Tetragonal HfVAl from first principles

HfVAl was modelled from HfVGa (P4/nmm; itself a constructed crystal) by replacing Ga by Al.

PBEsol: plane-wave DFT (our DFT code), gave the structure
PET-OMat-S: machine-learned potential, relaxed for itself

Computing times, on virtual CPUs of a shared AMD EPYC server
Method | k-points | One run
PBEsol (our DFT code) | 10×10×5 | 26 s on 1 CPU
r2SCAN (our DFT code) | 10×10×5 | 42 s on 1 CPU
r2SCAN-L (VASP) | 10×10×5 | not given
HSE06 (our DFT code) | 8×8×4 | 48 s on 4 CPUs
PET-OMat-S | n/a | under 1 s on 1 CPU
PBEsol+DMFT (w2dynamics) | 12×12×6 | not given
One run is the wall time to compute the 6-atom cell from scratch, at fixed geometry with those k-points, plus any analysis of its bands, orbitals and charges, which differs between methods. DMFT's k-points and times are for primitive cells, which can have fewer atoms, and one run covers its bands and all the iterations of its loop.

A machine-learned potential finds that this structure, once disturbed, distorts and gains at least 21 meV per atom. The plasma energy is the unscreened one, from the bands' slopes on the Fermi surface, which was sampled on a fine grid of its own, and not on the k-mesh. It is not the plasmon's energy, which is shifted by transitions between bands. Among metals that have been measured, Drude fits to optical data mostly come within 10% of such values for simple and noble metals. They are up to about 40% lower for transition metals and their compounds, and lower still for strongly correlated ones. The mean over directions is a root mean square. Spin-orbit coupling can matter with Hf: in tests on metals with 5d elements, it lowered the plasma energy by 5% typically and 17% at most. The product ρλ of resistivity and mean free path follows from the Fermi surface alone, which was sampled on a fine grid of its own, and not on the k-mesh. It assumes one mean free path λ for all electrons, and gives neither ρ nor λ by itself. The smaller it is, the less resistivity a thin film's or wire's surfaces add. As a guide to real films it is rough: among metals that have been measured, fits to resistivity against thickness match it for some, and are larger for most, at times tenfold. The mean over directions is a harmonic one, and can be far from the value in any one direction: here the values in the basal plane and along c differ by a factor of up to 1.8. Spin-orbit coupling can matter with Hf: in tests on W and Pt, it raised ρλ by 10 to 25%.

Method | Formation energy (eV/atom) | Volume per atom (Å³) | Drude plasma energy (mean over directions), in eV | Resistivity times mean free path, ρλ (mean over directions), in 10⁻¹⁶ Ω m²
PBEsol | −0.173 | 16.85 | 4.28 | 10.4
PET-OMat-S | −0.188 | 17.44 | n/a | n/a

It has no band gap in PBEsol, and the states at the Fermi level are mainly V d and Hf d. It has none in HSE06 either. Dynamical mean-field theory (PBEsol+DMFT in w2dynamics; U = 4.9 eV and J = 0.64 eV on V d) describes the paramagnet at 600 K. Such results depend on U and J. The paramagnet is a Fermi liquid. It has a mass enhancement of 1.3 and no large unscreened d moment.

At 0 K, PBEsol finds it unstable against strain.

The crystal is tetragonal (P4/nmm). Its primitive cell in extended XYZ format, in Å:
6
Lattice="3.6881 0 0 0 3.6881 0 0 0 7.432" pbc="T T T"
V 0 0 0
V 1.844 1.844 0
Al 1.844 0 5.585
Al 0 1.844 1.847
Hf 1.844 0 2.705
Hf 0 1.844 4.727